Orthorhombic Zr2V2MoIr from first principles

This crystal was built from Zr2V3Ir (P63/mmc; itself a constructed crystal) by replacing 33.3% of the V by Mo in an ordered pattern.

We optimised the atoms and lattice with plane-wave r2SCAN in VASP, keeping the symmetry. For comparison we relaxed it with PBEsol (VASP) and the machine-learned potential PET-OMAD-S.

Computing times, on virtual CPUs of a shared Intel Xeon server
Method | k-points | One run
r2SCAN (VASP) | 8×8×4 | 3.2 min on 16 CPUs
PBEsol (VASP) | 8×8×4 | 3.9 min on 8 CPUs
PET-OMAD-S | n/a | under 1 s on 1 CPU
One run is the wall time to compute the 12-atom cell from scratch, at fixed geometry with those k-points, plus any analysis of its bands, orbitals and charges, which differs between methods.

The density of states is a broadened average over interpolated bands, and can be 20% or more from the value at the Fermi level itself.

Property | Method and value
Formation energy (eV/atom) | r2SCAN gives −0.461, PBEsol gives −0.423, PET-OMAD-S gives −0.400
Volume per atom (Å³) | r2SCAN gives 16.89, PBEsol gives 16.48, PET-OMAD-S gives 16.38
Bulk modulus (GPa) | PET-OMAD-S gives 171
Density of states within 0.4 eV of E_F (states/eV per atom) | r2SCAN gives 0.80, PBEsol gives 0.88

It has no band gap in r2SCAN.

At 0 K, PET-OMAD-S finds no imaginary vibration in a supercell of 48 atoms. Its r2SCAN energy of mixing from Zr2V3Ir and Zr2Mo3Ir in the P63/mmc structure is −26 meV/atom.

The crystal is orthorhombic (Cmcm). Its primitive cell in fractional coordinates:
a, b, c = 5.148, 5.157, 8.812 Å; α, β, γ = 90°, 90°, 119.94°
Mo 0.8248 0.6496 0.25
Mo 0.1752 0.3504 0.75
V 0.1693 0.8328 0.75
V 0.8307 0.1672 0.25
V 0.3365 0.1672 0.25
V 0.6635 0.8328 0.75
Zr 0.3341 0.6682 0.0589
Zr 0.6659 0.3318 0.9411
Zr 0.6659 0.3318 0.5589
Zr 0.3341 0.6682 0.4411
Ir 0 0 0
Ir 0 0 0.5